Relaxed structures: amorphous SiO2/HfO2 with an oxide layer of 75% Sm and 25% Dy

Each slab has the added oxide between SiO2 below and HfO2 above. Learned potentials melted, quenched and relaxed it. DFT then relaxed only its middle, for up to 12 steps.

A slab (Dy2Hf24O108Si24Sm6), relaxed in r2SCAN:
164
Lattice="10.5 0 0 0 10.5 0 0 0 29" pbc="T T F"
O 7.79 6.24 5.261
O 4.939 6.402 5.312
O 10.41 6.859 5.251
O 6.233 4.165 5.486
O 9.533 4.225 5.591
O 2.525 7.428 5.636
O 0.733 9.463 5.622
O 2.498 0.951 5.801
Si 6.339 5.727 5.816
Si 9.263 5.832 5.843
O 10.414 1.648 5.907
O 7.831 2.153 5.883
O 5.089 1.95 6.045
Si 0.988 7.881 5.971
Si 1.001 0.464 6.249
Si 9.294 2.764 6.317
Si 6.422 2.822 6.353
Si 3.802 6.824 6.428
Si 3.625 1.691 6.712
O 2.949 3.075 7.199
O 6.349 5.993 7.423
O 4.55 7.909 7.393
O 3.467 5.588 7.461
O 9.305 6.053 7.468
O 0.857 7.606 7.574
O 1.061 4.887 7.81
O 0.977 0.293 7.855
O 3.947 0.714 7.946
O 9.174 3.035 7.94
O 6.599 3.22 7.94
O 7.126 8.416 7.898
Si 2.572 4.368 8.073
Si 5.906 7.375 8.128
Si 0.24 6.236 8.203
O 9.079 9.995 8.586
O 6.504 0.295 8.691
Si 7.905 3.385 8.918
Si 7.565 9.588 8.916
Si 0.085 10.297 9.099
Si 4.983 0.647 9.191
O 2.924 4.014 9.602
O 7.712 4.8 9.691
O 5.984 6.95 9.705
O 0.923 9.083 9.709
O 0.042 6.558 9.766
O 4.878 2.126 9.862
O 8.009 2.215 10.109
O 4.528 10.018 10.265
O 10.229 0.786 10.354
Si 4.162 3.422 10.481
Si 6.533 5.613 10.505
O 7.764 9.938 10.555
O 5.227 4.633 10.673
Si 0.558 7.836 10.669
Si 8.625 0.868 10.846
O 1.955 7.39 11.355
O 10.008 8.37 11.763
Si 4.283 9.953 11.884
O 3.702 3.177 11.993
O 6.892 5.901 12.038
O 2.753 10.451 12.266
O 8.787 0.881 12.446
O 4.623 8.469 12.468
O 5.137 0.628 12.651
O 0.396 5.928 12.909
Si 1.729 6.917 12.906
Sm 0.502 10.294 13.068
Sm 8.791 6.93 13.233
Dy 4.909 5.026 13.252
O 2.891 5.868 13.33
Hf 3.326 1.664 13.376
O 1.377 1.99 13.424
O 7.061 8.441 13.514
O 1.523 8.255 13.794
Si 5.489 8.23 13.861
Sm 7.309 0.172 14.031
Sm 1.353 4.229 14.071
O 3.59 3.502 14.483
O 5.187 6.805 14.564
O 5.207 9.479 14.842
O 9.551 8.232 14.923
O 6.017 4.144 14.971
O 8.232 5.622 15.044
O 3.58 1.107 15.312
O 0.834 10.418 15.348
O 6.354 1.618 15.36
O 8.979 1.242 15.486
O 0.917 6.142 15.679
Si 7.261 4.667 15.919
Hf 0.921 8.414 15.876
Hf 4.774 2.685 15.968
O 0.487 3.538 16.112
O 2.97 8.121 16.137
Hf 0.15 1.475 16.492
Hf 4.047 9.885 16.487
O 7.914 3.438 16.742
Dy 4.359 6.573 16.784
Sm 8.415 7.32 16.805
Si 0.628 5.088 16.882
Hf 7.468 1.341 17.063
O 6.608 5.682 17.07
O 7.855 9.868 17.112
O 4.577 4.034 17.382
O 5.265 8.58 17.413
O 5.211 0.952 17.511
O 2.322 10.155 17.524
O 9.743 5.434 17.618
O 10.242 8.573 17.566
O 2.03 4.993 17.706
O 9.323 1.261 18.1
O 1.345 2.051 18.298
O 6.756 2.524 18.843
O 5.087 6.624 18.944
O 7.789 7.97 18.934
Hf 9.053 9.66 18.854
Hf 5.703 4.723 18.993
Sm 9.062 3.648 19.067
Hf 2.178 0.4 19.277
Hf 2.245 3.68 19.282
Hf 5.891 8.412 19.314
Hf 5.417 1.273 19.601
O 3.553 1.966 19.607
O 4.181 9.97 19.768
O 0.371 10.175 19.808
O 7.09 10.293 19.766
O 0.508 4.382 19.882
O 3.931 4.586 19.907
O 7.457 4.908 19.862
O 2.157 3.344 21.483
O 5.654 3.342 21.483
O 9.155 3.343 21.484
O 2.153 8.593 21.484
O 5.656 8.593 21.486
O 9.155 8.593 21.486
O 2.157 0.618 21.679
O 5.658 0.618 21.678
O 9.155 0.617 21.683
O 2.159 5.869 21.676
O 5.655 5.868 21.679
O 9.156 5.866 21.683
Hf 0.407 4.754 21.967
Hf 3.906 4.754 21.968
Hf 7.405 4.755 21.968
Hf 0.406 10.004 21.971
Hf 3.906 10.005 21.968
Hf 7.406 10.004 21.973
Hf 2.157 2.09 23.066
Hf 5.657 2.089 23.066
Hf 9.156 2.089 23.068
Hf 2.158 7.338 23.066
Hf 5.656 7.339 23.069
Hf 9.157 7.339 23.069
O 0.407 3.38 23.437
O 3.906 3.382 23.439
O 7.402 3.381 23.438
O 0.406 8.629 23.441
O 3.902 8.632 23.438
O 7.405 8.631 23.444
O 0.407 0.941 23.493
O 3.907 0.942 23.493
O 7.405 0.942 23.497
O 0.409 6.189 23.492
O 3.907 6.191 23.495
O 7.404 6.192 23.492

A slab (Dy2Hf24O108Si24Sm6), relaxed in r2SCAN:
164
Lattice="10.5 0 0 0 10.5 0 0 0 29" pbc="T T F"
O 7.074 5.351 5.242
O 8.519 3.264 5.313
O 4.987 6.878 5.402
O 9.658 9.838 5.433
O 0.181 1.954 5.581
O 0.359 4.674 5.593
O 10.15 7.222 5.604
O 5.812 2.971 5.68
O 3.707 4.437 5.716
O 2.232 6.563 5.672
O 7.643 7.976 5.682
Si 7.146 3.866 5.91
Si 6.57 6.749 5.892
Si 9.993 3.36 6.004
Si 3.713 6.039 6.064
Si 9.18 8.419 6.109
Si 0.029 0.477 6.233
Si 0.732 6.16 6.173
O 3.584 1.677 6.325
Si 4.358 3.107 6.414
O 1.559 10.446 6.441
Si 2.772 0.63 7.283
O 7.267 3.893 7.535
O 6.54 6.491 7.481
O 9.819 3.483 7.616
O 9.779 0.637 7.677
O 3.912 6.239 7.668
O 9.44 8.628 7.728
O 0.684 6.24 7.803
O 3.672 9.899 7.885
O 4.418 3.445 7.984
O 2.139 1.494 8.511
Si 8.556 4.02 8.49
Si 5.299 6.483 8.492
O 8.817 5.601 8.813
Si 9.726 9.904 8.754
O 5.041 8.037 8.922
Si 3.387 2.644 9.065
Si 3.697 8.869 9.121
Si 10.34 6.047 9.172
O 2.39 7.975 9.417
O 0.575 9.794 9.614
O 2.841 3.989 9.746
O 8.47 9.905 9.772
O 8.351 3.29 9.906
O 5.673 5.848 9.938
O 4.319 1.819 10.101
O 0.399 4.802 10.068
O 10.443 7.339 10.127
Si 1.129 8.439 10.367
O 3.84 9.734 10.469
O 6.299 0.233 10.8
Si 1.726 4.351 10.839
Si 4.723 0.479 10.942
O 6.638 8.235 10.975
Si 7.47 9.635 11.014
Si 5.896 6.835 11.24
O 1.524 2.872 11.51
Si 8.287 3.05 11.498
O 2.171 5.562 11.822
O 9.519 2.072 11.892
O 1.494 8.677 11.89
O 6.854 2.58 11.95
O 4.5 6.843 12.093
O 6.981 6.147 12.186
O 8.294 9.767 12.417
O 4.263 0.63 12.479
O 8.716 4.306 12.546
Si 0.482 2.266 12.578
Si 3.358 5.96 12.893
O 0.656 0.751 13.105
Sm 5.148 2.588 13.279
Si 7.596 5.232 13.291
O 3.81 4.447 13.38
Sm 2.443 9.905 13.449
O 0.676 3.289 13.833
Hf 9.358 10.384 13.98
O 6.497 4.316 14.062
O 2.928 6.758 14.24
O 3.052 1.683 14.601
O 8.323 5.888 14.594
O 8.855 1.732 14.737
O 0.316 9.539 15.041
Dy 2.53 3.821 15.11
Sm 9.464 3.933 15.05
O 5.731 1.573 15.293
O 3.482 9.572 15.545
O 7.956 9.943 15.497
Sm 6.36 5.432 16.018
Hf 3.941 0.927 16.162
Hf 7.502 1.311 16.17
O 4.176 5.184 16.328
O 0.698 4.163 16.423
Sm 3.594 7.484 16.416
O 5.946 7.529 16.616
O 7.74 3.399 16.704
O 3.506 2.818 16.822
Sm 0.545 9.735 17.251
Dy 7.359 8.958 17.455
O 6.055 0.347 17.645
O 2.435 0.559 17.705
O 8.967 0.654 17.674
O 9.193 5.539 18.04
O 2.366 5.602 18.058
O 1.844 8.137 18.12
Hf 3.882 4.153 18.202
O 9.465 8.374 18.24
O 5.939 4.882 18.309
Hf 0.602 4.488 18.354
Hf 7.869 4.01 18.639
O 4.301 7.627 18.944
O 9.72 3.119 19.039
O 2.003 3.248 19.085
O 4.439 2.433 19.242
O 7.245 7.756 19.344
Hf 2.509 1.343 19.505
O 7.315 2.387 19.547
Hf 2.478 6.941 19.534
Hf 9.127 6.929 19.515
Hf 5.789 0.99 19.575
Hf 9.164 1.213 19.567
Hf 5.752 6.495 19.627
O 0.571 0.447 19.912
O 0.532 5.921 19.957
O 4.041 0.067 20.136
O 3.988 5.37 20.119
O 7.585 10.483 20.116
O 7.653 5.391 20.154
O 2.301 1.398 21.737
O 5.806 1.395 21.737
O 9.303 1.397 21.74
O 2.3 6.649 21.739
O 5.805 6.645 21.734
O 9.306 6.646 21.734
O 2.304 4.119 21.933
O 5.804 4.117 21.927
O 9.305 4.118 21.936
O 2.303 9.37 21.936
O 5.805 9.367 21.93
O 9.303 9.369 21.931
Hf 0.554 5.234 22.222
Hf 4.054 5.233 22.218
Hf 7.554 5.232 22.217
Hf 0.552 10.484 22.223
Hf 4.054 10.482 22.219
Hf 7.554 10.484 22.221
Hf 2.304 2.646 23.323
Hf 5.804 2.647 23.32
Hf 9.303 2.646 23.326
Hf 2.303 7.897 23.324
Hf 5.804 7.895 23.32
Hf 9.303 7.896 23.32
O 0.553 1.352 23.697
O 4.053 1.35 23.692
O 7.554 1.352 23.696
O 0.554 3.794 23.75
O 4.055 3.792 23.745
O 7.55 3.794 23.747
O 0.551 6.601 23.697
O 4.056 6.599 23.692
O 7.555 6.601 23.69
O 0.551 9.044 23.748
O 4.054 9.041 23.746
O 7.552 9.043 23.747

A slab (Dy2Hf24O108Si24Sm6), relaxed in r2SCAN:
164
Lattice="10.5 0 0 0 10.5 0 0 0 29" pbc="T T F"
O 1.726 0.815 5.354
O 8.563 4.352 5.408
O 8.873 7.211 5.487
O 9.904 9.843 5.475
O 4.494 1.259 5.553
O 7.326 1.817 5.678
O 9.898 2.016 5.712
O 2.766 3.223 5.735
Si 0.227 0.651 6.016
Si 2.967 1.622 6.046
O 5.592 3.574 5.959
O 6.58 5.995 6.016
Si 8.563 2.838 6.093
Si 8.208 5.837 6.064
Si 5.797 2.002 6.221
O 1.761 5.754 6.24
Si 9.53 8.482 6.303
Si 2.728 4.519 6.689
Si 5.654 4.928 6.825
O 0.451 7.987 6.857
O 4.114 5.325 6.95
Si 1.43 6.865 7.391
O 8.553 8.902 7.516
O 0.432 0.506 7.632
O 2.876 1.287 7.64
O 8.64 5.703 7.634
O 8.455 3.114 7.707
O 5.712 1.647 7.792
O 2.737 7.598 8.021
O 2.188 3.916 8.104
O 6.353 4.644 8.271
Si 7.969 4.474 8.481
Si 1.719 0.686 8.615
O 0.811 6.047 8.643
O 6.681 10.021 8.934
Si 8.082 9.222 9.013
Si 5.933 0.964 9.216
Si 1.218 4.581 9.222
O 2.449 9.881 9.18
O 10.299 3.872 9.36
Si 2.367 8.321 9.43
O 7.82 7.772 9.807
O 1.39 1.614 9.9
O 0.825 8.094 9.947
O 8.001 5.028 10.047
O 9.283 9.877 9.986
O 4.621 1.018 10.113
O 7.047 1.879 10.067
O 3.393 7.749 10.496
Sm 9.645 2.279 10.588
O 2.173 4.53 10.565
O 5.751 6.389 10.692
Si 7.386 6.432 10.657
Si 10.384 8.976 10.902
Dy 3.254 2.268 11.237
Si 4.563 7.208 11.444
Si 6.526 2.107 11.654
O 0.939 9.912 11.659
O 5.24 3.025 11.937
O 9.704 8.092 12.036
O 5.216 8.583 12.036
O 6.479 0.563 12.224
O 7.836 2.854 12.208
O 0.117 4.057 12.268
O 7.807 6.477 12.262
Hf 1.771 5.038 12.546
O 3.833 6.225 12.512
O 10.315 1.481 12.597
Si 0.997 0.459 12.895
O 2.564 0.936 12.922
Si 6.119 9.62 12.888
Si 8.567 7.678 13.129
O 7.547 8.944 13.257
O 2.915 3.676 13.404
Sm 9.282 3.117 13.812
Sm 5.088 4.882 13.91
O 1.258 6.174 14.033
O 5.234 9.997 14.177
O 0.8 10.236 14.327
O 9.234 7.334 14.555
Sm 3.023 9.54 14.619
O 5.93 6.802 14.773
O 5.091 2.698 14.88
O 0.832 2.555 15.242
O 8.517 1.403 15.259
Hf 3.161 2.801 15.324
Sm 6.346 0.913 15.626
O 9.502 4.49 15.594
Hf 0.331 6.638 15.704
O 3.745 4.756 15.831
O 3.309 0.832 16.028
O 1.544 8.26 15.953
Dy 10.321 0.618 16.116
Si 5.762 7.721 16.072
O 4.17 8.141 16.205
Si 0.137 3.614 16.31
O 6.617 9.121 16.356
O 1.202 4.736 16.677
O 6.366 6.815 17.361
O 9.673 6.759 17.448
O 2.772 2.922 17.525
O 10.297 2.603 17.552
Hf 3.059 5.046 17.715
Hf 2.748 8.311 17.71
O 1.61 10.175 17.735
O 5.736 1.413 17.75
O 1.667 6.63 17.816
Sm 8.223 8.315 17.82
O 9.432 10.241 17.913
Hf 3.127 1.047 18.172
O 4.111 9.721 18.465
O 4.787 4.446 18.613
O 3.949 6.807 18.613
Hf 5.756 6.299 19.195
Hf 0.214 6.55 19.235
Hf 5.862 2.895 19.302
Hf 0.593 3.308 19.317
Hf 0.338 9.892 19.332
Hf 5.775 10.346 19.323
O 9.847 4.768 19.461
O 1.958 4.713 19.632
O 9.664 8.241 19.64
O 6.667 8.398 19.604
O 1.508 1.331 19.67
O 1.735 8.392 19.681
O 7.15 1.312 19.827
O 4.387 1.474 19.786
O 6.944 4.714 19.777
O 0.575 3.07 21.39
O 5.825 3.07 21.396
O 0.573 6.571 21.391
O 5.822 6.572 21.396
O 0.572 10.069 21.391
O 5.821 10.071 21.397
O 3.104 3.071 21.59
O 8.352 3.071 21.593
O 3.101 6.57 21.59
O 8.35 6.574 21.594
O 3.1 10.071 21.591
O 8.35 10.072 21.594
Hf 1.989 1.321 21.874
Hf 7.239 1.322 21.882
Hf 1.991 4.819 21.875
Hf 7.24 4.821 21.88
Hf 1.988 8.32 21.875
Hf 7.237 8.322 21.883
Hf 4.575 3.069 22.98
Hf 9.828 3.07 22.978
Hf 4.573 6.569 22.98
Hf 9.826 6.571 22.978
Hf 4.572 10.07 22.981
Hf 9.826 10.07 22.978
O 0.621 1.321 23.346
O 0.622 4.818 23.346
O 0.621 8.321 23.349
O 3.428 1.321 23.403
O 5.87 1.32 23.353
O 8.681 1.322 23.406
O 3.429 4.82 23.404
O 5.87 4.82 23.35
O 8.682 4.823 23.405
O 3.428 8.32 23.402
O 5.869 8.32 23.355
O 8.681 8.323 23.407

A slab (Dy2Hf24O108Si24Sm6), relaxed in r2SCAN:
164
Lattice="10.5 0 0 0 10.5 0 0 0 29" pbc="T T F"
O 9.453 1.031 5.124
O 2.692 1.472 5.136
O 0.976 9.902 5.116
O 9.105 8.671 5.323
O 3.424 9.337 5.309
O 3.265 4.152 5.359
O 4.354 6.725 5.382
O 8.498 3.562 5.505
Si 9.963 10.041 5.635
Si 2.359 10.477 5.731
O 0.69 3.065 5.754
O 5.934 4.643 5.794
O 8.193 6.123 5.849
Si 9.647 2.476 5.919
Si 2.338 2.895 5.886
Si 4.397 5.188 5.997
Si 4.208 8.184 6.129
Si 7.524 4.675 6.234
O 5.645 8.907 6.408
Si 8.807 7.499 6.456
O 10.143 7.243 7.319
O 9.979 10.101 7.258
O 2.252 0.192 7.363
O 2.799 2.696 7.443
O 9.347 2.107 7.482
O 3.351 7.867 7.482
O 7.481 0.161 7.609
O 3.961 5.355 7.565
O 7.769 8.031 7.563
Si 6.704 9.219 7.593
O 7.533 4.379 7.82
Si 9.003 0.622 8.039
Si 2.952 1.328 8.308
Si 3.072 6.487 8.318
O 1.5 6.109 8.451
O 4.458 0.77 8.571
Si 0.452 7.335 8.726
O 5.926 9.217 9.06
O 1.46 8.527 9.208
Si 7.695 4.155 9.412
O 9.05 0.578 9.613
O 2.285 1.515 9.756
O 3.536 6.897 9.818
Si 4.862 10.234 9.755
O 6.67 2.992 9.887
O 7.155 5.63 9.898
O 9.892 7.239 9.96
O 9.14 3.909 10.127
Si 2.599 8.165 10.383
O 1.313 3.753 10.528
O 3.649 9.425 10.451
O 4.132 3.188 10.646
O 5.351 0.808 10.902
Si 5.563 2.438 10.931
Si 2.536 2.7 10.861
Si 9.236 0.557 11.211
Si 10.33 3.463 11.207
Si 7.045 6.52 11.178
O 7.736 7.946 11.157
Si 9.437 7.998 11.337
O 10.182 1.843 11.534
O 9.819 9.564 11.517
O 1.802 7.69 11.655
O 7.845 0.739 11.998
O 2.43 2.289 12.377
O 6.093 2.695 12.481
O 6.464 5.925 12.468
O 10.36 4.189 12.64
O 9.61 7.09 12.646
Sm 1.306 6.126 13.174
Si 7.211 1.577 13.276
Sm 3.729 1 13.644
O 3.659 6.382 13.554
O 3.399 9.146 13.623
O 6.133 0.691 14.085
O 8.412 2.257 14.058
Sm 5.089 4.618 14.094
Si 4.143 7.8 14.193
O 5.759 7.952 14.236
Sm 7.876 7.005 14.293
O 1.298 0.643 14.424
Dy 0.112 2.634 14.439
O 1.038 7.649 14.82
O 3.921 2.849 14.877
O 1.537 4.422 15.031
O 7.05 4.968 14.979
Hf 1.917 9.444 15.235
O 3.631 0.157 15.814
O 3.711 7.943 15.781
O 7.91 8.696 15.84
Sm 5.869 9.737 15.908
O 8.995 6.278 16.12
O 4.247 5.132 16.223
O 9.827 3.477 16.412
Hf 2.884 3.593 16.444
Sm 0.677 6.295 16.607
Hf 8.037 4.408 16.653
O 1.56 9.757 17.163
O 1.641 2.083 17.277
O 6.892 2.904 17.316
Hf 4.368 6.677 17.449
Hf 8.194 7.78 17.545
O 5.805 8.112 17.579
Hf 3.168 0.627 17.706
O 1.666 4.655 17.806
O 7.054 5.897 17.788
O 5.311 0.338 17.871
O 2.453 7.113 17.978
O 10.17 7.841 18.012
O 4.039 2.564 18.059
Hf 0.119 3.161 18.405
O 9.113 4.639 18.693
O 8.017 9.429 18.71
Hf 5.885 2.149 18.752
O 9.244 1.785 18.899
Hf 1.345 8.758 18.995
O 4.229 5.647 19.142
O 3.269 9.69 19.12
Dy 5.612 9.164 19.493
Hf 2.33 5.477 19.636
Hf 7.44 5.325 19.711
Hf 8.818 0.248 19.939
O 0.299 10.23 19.914
O 6.591 0.527 20.124
O 6.424 3.675 20.066
O 1.17 3.77 20.075
O 6.656 7.145 20.139
O 1.274 7.088 20.188
O 2.598 1.914 21.798
O 7.849 1.913 21.8
O 2.598 5.407 21.796
O 7.848 5.41 21.801
O 2.597 8.912 21.794
O 7.846 8.911 21.799
O 0.07 1.916 21.994
O 5.32 1.908 21.988
O 0.069 5.411 21.992
O 5.32 5.405 21.993
O 0.069 8.912 21.994
O 5.319 8.907 21.99
Hf 1.185 0.163 22.28
Hf 6.435 0.159 22.281
Hf 1.188 3.664 22.282
Hf 6.438 3.658 22.281
Hf 1.183 7.161 22.278
Hf 6.434 7.157 22.282
Hf 3.852 1.907 23.381
Hf 9.101 1.913 23.385
Hf 3.849 5.405 23.382
Hf 9.1 5.41 23.385
Hf 3.847 8.906 23.379
Hf 9.097 8.91 23.384
O 2.553 7.162 23.749
O 2.554 0.158 23.753
O 4.996 0.157 23.803
O 7.804 0.161 23.756
O 10.246 0.163 23.805
O 2.557 3.662 23.757
O 4.999 3.654 23.807
O 7.806 3.661 23.758
O 10.249 3.664 23.811
O 4.994 7.155 23.805
O 7.802 7.164 23.756
O 10.245 7.16 23.807

A slab (Dy2Hf24O108Si24Sm6), relaxed in r2SCAN:
164
Lattice="10.5 0 0 0 10.5 0 0 0 29" pbc="T T F"
O 9.097 1.572 5.079
O 8.231 4.339 5.167
O 7.171 6.848 5.169
O 8.261 9.441 5.224
O 0.413 10.182 5.468
Si 9.341 0.075 5.73
O 5.529 4.785 5.839
Si 7.1 5.345 5.849
O 3.192 10.084 5.82
Si 8.939 3.014 5.87
Si 7.196 8.347 5.856
O 5.653 8.899 5.874
O 5.599 0.946 6.053
O 2.897 3.779 6.292
O 10.487 3.394 6.381
Si 4.717 10.113 6.44
Si 1.708 10.411 6.452
O 1.726 1.472 6.89
O 7.702 2.66 6.894
Si 4.393 4.19 6.897
Si 1.526 3.075 6.955
Si 6.295 1.896 7.191
O 9.164 0.213 7.347
O 7.541 5.536 7.409
O 7.702 8.119 7.386
O 5.116 2.912 7.593
O 1.435 9.415 7.708
O 4.487 10.1 8.049
O 4.138 5.215 8.13
O 6.744 0.899 8.383
Si 7.386 6.855 8.352
O 1.603 3.578 8.489
Si 8.28 0.438 8.668
O 5.848 6.997 8.851
Si 1.575 9.546 9.33
O 9.099 1.619 9.404
Si 4.795 5.897 9.409
Si 4.289 0.252 9.525
O 8.398 6.696 9.588
O 9.732 4 9.703
O 2.695 0.129 9.77
O 4.565 1.854 9.788
Si 0.857 4.058 9.85
O 8.223 9.812 9.855
O 1.869 8.135 10.021
O 0.229 10.072 9.972
O 1.24 5.623 10.123
O 7.091 2.977 10.208
O 5.407 4.621 10.187
Si 8.755 2.855 10.351
O 3.755 6.522 10.449
Si 5.475 2.99 10.492
O 5.118 9.949 10.643
Si 2.182 6.751 10.751
Si 9.48 9.713 10.925
O 1.436 3.153 11.022
Si 8.589 6.916 11.202
O 9.555 8.175 11.428
O 7.025 7.173 11.692
O 8.861 2.913 11.93
O 5.047 3.017 12.047
O 9.011 5.617 12.034
O 9.559 0.171 12.202
Sm 7 4.544 12.302
Si 5.156 10.155 12.269
O 2.011 6.884 12.387
Dy 2.749 2.428 12.473
O 3.705 0.273 12.752
O 6.372 0.477 12.818
O 5.109 8.587 12.896
Si 6.405 7.563 13.182
O 0.82 1.829 13.47
O 2.208 4.345 13.46
Si 10.359 0.488 13.62
Sm 10.088 3.818 13.668
O 5.971 6.087 13.734
Si 1.906 5.926 13.77
Sm 2.802 9.015 13.915
O 0.815 9.751 13.977
O 7.492 8.259 14.085
O 7.757 3.639 14.16
O 0.443 5.974 14.487
Sm 7.088 1.347 14.687
O 2.894 6.811 14.745
O 9.227 0.793 14.753
Sm 6.759 4.97 15.659
O 10.301 3.916 15.95
O 8.531 6.279 15.959
O 3.656 9.175 15.993
O 5.941 2.841 16.139
Dy 8.195 8.547 16.071
O 6.435 10.058 16.103
Hf 10.332 5.922 16.535
O 4.955 5.994 16.67
Hf 3.306 7.121 16.701
O 10.348 8.091 16.668
Hf 4.942 10.041 17.401
O 2.114 5.544 17.508
Sm 0.401 2.869 17.776
O 3.942 1.481 17.871
O 7.213 7.663 17.9
O 6.997 4.566 18.01
O 2.144 8.194 18.031
O 1.188 0.719 18.06
Hf 5.585 2.779 18.054
O 4.685 8.065 18.099
O 6.448 0.957 18.241
Hf 0.381 9.217 18.28
O 9.834 5.01 18.393
Hf 5.732 6.242 18.544
O 8.957 10.059 18.473
O 4.495 4.271 18.784
O 9.222 2.53 19.16
Hf 2.65 0.966 19.432
O 10.012 7.887 19.43
Hf 7.902 0.98 19.542
Hf 8.324 4.392 19.519
Hf 2.74 4.936 19.496
O 4.097 10.035 19.464
Hf 8.145 8.192 19.594
O 1.909 2.977 19.741
Hf 3.204 8.202 19.721
O 4.243 6.428 19.896
O 6.844 2.851 20.016
O 7.215 6.273 20.068
O 1.612 9.749 20.099
O 1.743 6.488 20.173
O 7.001 9.772 20.19
O 2.883 1.099 21.727
O 8.135 1.107 21.734
O 2.886 4.603 21.729
O 8.136 4.597 21.734
O 2.885 8.101 21.733
O 8.135 8.101 21.733
O 0.356 1.101 21.923
O 5.607 1.102 21.923
O 0.358 4.602 21.925
O 5.608 4.6 21.927
O 0.356 8.101 21.927
O 5.609 8.1 21.928
Hf 1.472 2.852 22.209
Hf 6.725 2.851 22.219
Hf 6.722 6.35 22.217
Hf 1.473 6.352 22.215
Hf 1.473 9.851 22.213
Hf 6.722 9.852 22.215
Hf 4.136 1.099 23.313
Hf 9.388 1.101 23.317
Hf 4.136 4.599 23.315
Hf 9.388 4.6 23.318
Hf 4.137 8.1 23.316
Hf 9.387 8.101 23.317
O 0.036 2.85 23.738
O 5.283 2.849 23.741
O 2.842 2.852 23.683
O 8.093 2.854 23.697
O 5.284 6.349 23.741
O 0.034 6.351 23.741
O 2.842 6.351 23.69
O 8.093 6.352 23.69
O 0.034 9.851 23.741
O 2.842 9.855 23.688
O 5.283 9.85 23.738
O 8.092 9.854 23.688

A slab (Dy2Hf24O108Si24Sm6), relaxed in r2SCAN:
164
Lattice="10.5 0 0 0 10.5 0 0 0 30" pbc="T T F"
O 8.393 4.509 5.445
O 8.244 7.063 5.435
O 7.973 9.884 5.519
O 0.347 5.81 5.656
O 7.394 2.097 5.787
O 5.726 4.216 5.92
O 3.001 4.612 5.949
Si 9.213 5.822 5.971
O 9.852 1.128 6.123
Si 7.237 3.66 6.224
Si 8.248 0.815 6.296
Si 8.273 8.459 6.276
O 0.649 3.451 6.367
Si 1.443 4.853 6.459
O 4.195 2.248 6.556
Si 4.308 3.884 6.643
O 9.821 8.393 6.713
Si 0.405 1.994 7.003
O 1.873 1.411 7.254
O 1.326 9.439 7.523
Si 3.43 1.327 7.644
O 9.158 5.789 7.598
O 7.431 8.527 7.692
O 3.8 10.243 7.748
O 7.784 0.582 7.849
O 7.485 3.846 7.836
O 1.698 5.361 7.99
Si 0.031 8.687 8.116
O 4.382 4.26 8.247
O 3.086 7.684 8.31
O 10.147 2.132 8.399
Si 2.68 9.255 8.371
Si 8.338 4.94 8.694
Si 7.905 9.722 8.73
Si 1.965 6.646 8.929
O 0.535 7.417 8.986
O 3.798 1.893 9.116
O 9.495 9.501 9.06
Si 4.48 3.294 9.627
O 7.463 5.949 9.558
Si 10.225 2.89 9.81
O 9.296 4.199 9.759
O 2.384 9.734 9.882
O 6.912 9.763 9.972
O 1.204 3.443 10.153
O 2.131 6.075 10.426
O 5.761 2.969 10.517
O 3.561 3.985 10.865
O 9.743 1.871 10.968
Si 2.042 4.507 11.031
Si 7.602 6.518 11.073
O 6.251 7.438 11.135
Si 6.123 9.037 11.191
O 4.599 9.541 11.277
O 8.995 7.207 11.447
Si 2.985 9.787 11.402
O 2.771 0.792 12.012
O 7.37 5.259 12.084
Sm 0.625 7.193 12.148
O 2.179 8.694 12.223
O 1.286 4.895 12.399
O 6.94 9.424 12.509
Si 9.664 1.917 12.573
Sm 5.199 2.722 12.719
O 8.987 3.351 13.033
O 8.886 0.628 13.105
O 0.648 2.056 13.238
Si 2.25 1.522 13.403
Si 7.842 4.536 13.425
O 3.143 2.842 13.545
Si 7.458 10.463 13.583
O 6.401 1.118 13.899
O 6.54 3.909 14.101
Sm 0.25 4.355 14.419
O 0.691 6.874 14.376
O 8.673 5.365 14.544
O 2.35 0.519 14.623
O 7.752 9.63 14.958
Si 1.225 7.192 15.885
O 8.793 2.682 16.072
O 6.46 6.325 16.135
O 2.664 6.419 16.129
O 1.007 3.302 16.208
Sm 7.977 7.79 16.214
Sm 7.378 0.909 16.421
Dy 7.193 4.274 16.368
O 1.051 8.704 16.433
Dy 2.554 10.368 16.587
O 5.954 2.54 16.675
O 0.302 6.084 16.742
O 4.077 8.901 17.117
O 3.949 4.144 17.197
Hf 2.103 4.686 17.243
O 9.334 0.499 17.481
Sm 4.702 6.573 17.459
Hf 10.019 2.548 17.654
O 8.908 4.443 18.003
O 6.617 8.455 18.044
O 1.203 0.869 18.161
O 3.852 0.933 18.243
O 9.138 8.019 18.163
Hf 4.951 2.802 18.403
O 6.386 0.658 18.51
O 6.194 4.533 18.498
O 0.834 3.981 18.645
Hf 10.011 6.186 18.701
Hf 10.36 9.669 18.657
Hf 4.924 9.629 18.786
O 2.648 5.807 18.956
O 0.941 7.906 19.158
O 8.611 2.338 19.341
O 8.116 6.184 19.526
O 4.63 7.565 19.481
O 3.274 2.971 19.674
Hf 7.724 4.173 19.807
Hf 2.302 1.113 19.88
Hf 7.555 8.107 19.85
O 3.205 9.721 19.993
O 8.719 9.877 20.008
Hf 2.733 7.67 20.127
Hf 7.327 0.943 20.221
O 6.115 2.677 20.265
Hf 1.897 4.414 20.442
O 0.663 10.295 20.404
O 10.465 5.565 20.461
O 6.161 9.602 20.623
O 1.051 2.526 20.838
O 2.078 6.343 21.423
O 6.86 7.073 21.494
O 9.252 7.993 21.644
O 8.657 3.873 21.784
O 3.64 4.415 22.004
O 6.271 1.033 22.113
O 8.978 1.138 22.141
O 6.168 4.48 22.122
O 3.708 7.885 22.128
Hf 10.065 9.945 22.078
O 3.658 1.035 22.164
O 0.886 4.508 22.347
Hf 0.216 6.504 22.329
Hf 5.148 2.761 22.499
Hf 5.254 6.295 22.529
Hf 10.316 2.706 22.606
O 0.958 0.849 22.671
Hf 5.055 9.974 22.842
O 0.98 8.452 22.877
Hf 7.829 7.716 23.201
O 5.853 8.243 23.331
Hf 7.74 4.408 23.525
O 9.133 6.141 23.537
Hf 2.434 4.511 23.649
O 8.568 9.616 23.64
Hf 7.608 1.095 23.678
Hf 2.533 1.231 23.81
Hf 2.674 7.857 23.786
O 3.781 2.832 24.04
O 6.502 2.847 24.008
O 3.859 6.123 24.049
O 6.703 6.082 24.027
O 1.404 6.266 24.09
O 1.303 2.84 24.212
O 8.977 2.765 24.159
O 3.235 9.812 24.235
O 5.992 0.152 24.417
